Relaxed surfaces of LiZnAs (P4/nmm)

Miller indices refer to the conventional cell with roughly a = 4.0 Å, c = 6.3 Å. A slab's termination, or an adsorbate's site, needn't be the most stable one. Unless it was free, the lattice is the bulk crystal's, which may come from another functional.

A (001) slab (4 As, 4 Li and 4 Zn atoms), relaxed in r2SCAN:
12
Lattice="4.0088 0 0 0 4.0088 0 0 0 25.1225" pbc="T T F"
Li 1.002 1.002 7.219
As 3.007 3.007 7.701
Zn 3.007 1.002 9.327
Zn 1.002 3.007 9.327
As 1.002 1.002 10.907
Li 3.007 3.007 11.59
Li 1.002 1.002 13.532
As 3.007 3.007 14.215
Zn 3.007 1.002 15.796
Zn 1.002 3.007 15.796
As 1.002 1.002 17.421
Li 3.007 3.007 17.903

A (101) slab (10 As, 10 Li and 10 Zn atoms), relaxed in r2SCAN:
30
Lattice="4.0088 0 0 0 7.6317 0 0 0 30.4219" pbc="T T F"
Li 1.002 1.192 7.497
Zn 1.002 6.031 7.763
As 3.007 7.345 8.234
As 1.002 3.649 8.365
Zn 3.007 4.896 9.242
Li 3.007 1.943 9.758
Li 1.002 6.89 10.595
Zn 1.002 3.95 10.917
As 1.002 1.571 11.809
As 3.007 5.294 11.8
Zn 3.007 2.91 12.667
Li 3.007 7.529 13.183
Li 1.002 4.849 13.838
Zn 1.002 1.843 14.351
As 3.007 3.179 15.204
As 1.002 7.081 15.218
Zn 3.007 0.786 16.071
Li 3.007 5.412 16.584
Li 1.002 2.732 17.239
Zn 1.002 7.35 17.755
As 3.007 1.058 18.613
As 1.002 4.966 18.622
Zn 3.007 6.31 19.505
Li 3.007 3.37 19.827
Li 1.002 0.686 20.664
Zn 1.002 5.364 21.18
As 3.007 6.611 22.057
As 1.002 2.915 22.187
Zn 3.007 4.23 22.659
Li 3.007 1.436 22.925

A (103) slab (12 As, 12 Li and 12 Zn atoms), relaxed in r2SCAN:
36
Lattice="4.0088 0 0 0 13.6678 0 0 0 25.4156" pbc="T T F"
As 1.002 1.462 7.02
Li 3.007 13.258 7.394
Zn 1.002 3.81 7.697
Zn 3.007 2.149 8.43
As 3.007 4.751 8.756
Li 1.002 6.313 8.901
As 1.002 11.623 8.896
Zn 1.002 0.477 9.375
Li 3.007 9.718 9.432
Zn 3.007 12.389 10.335
Li 1.002 3.14 10.557
As 3.007 1.191 10.835
As 1.002 8.101 10.808
Li 3.007 5.804 11.208
Zn 1.002 10.637 11.261
Zn 3.007 8.797 12.242
Li 1.002 13.515 12.265
As 1.002 4.563 12.742
As 3.007 11.307 12.674
Li 3.007 2.354 13.151
Zn 1.002 7.073 13.174
Zn 3.007 5.232 14.155
Li 1.002 10.066 14.207
As 1.002 1.01 14.58
As 3.007 7.768 14.608
Li 3.007 12.729 14.859
Zn 1.002 3.48 15.081
Zn 3.007 1.724 16.041
Li 1.002 6.151 15.984
As 3.007 4.247 16.52
Li 3.007 9.557 16.515
As 1.002 11.119 16.66
Zn 1.002 0.052 16.985
Zn 3.007 12.059 17.718
Li 1.002 2.612 18.022
As 3.007 0.74 18.396

A (102) slab (10 As, 10 Li and 10 Zn atoms), relaxed in r2SCAN:
30
Lattice="4.0088 0 0 0 10.3177 0 0 0 25.4143" pbc="T T F"
As 1.002 5.473 7.042
Zn 1.002 7.899 7.299
Li 3.007 3.748 7.757
Li 1.002 0.262 7.98
As 3.007 9.01 8.176
Zn 3.007 6.408 8.321
As 1.002 2.36 9.498
Zn 1.002 4.932 9.537
Li 1.002 7.745 10.254
Li 3.007 0.157 10.397
Zn 3.007 3.294 10.757
As 3.007 5.841 10.853
Zn 1.002 1.747 12.002
As 1.002 9.536 12.15
Li 1.002 4.781 12.526
Li 3.007 7.481 12.889
As 3.007 2.726 13.264
Zn 3.007 0.197 13.412
As 1.002 6.421 14.562
Zn 1.002 8.968 14.657
Li 1.002 1.788 15.018
Li 3.007 4.517 15.16
Zn 3.007 7.33 15.878
As 3.007 9.902 15.916
Zn 1.002 5.854 17.094
As 1.002 3.252 17.238
Li 3.007 1.682 17.434
Li 1.002 8.514 17.658
Zn 3.007 4.363 18.116
As 3.007 6.789 18.373
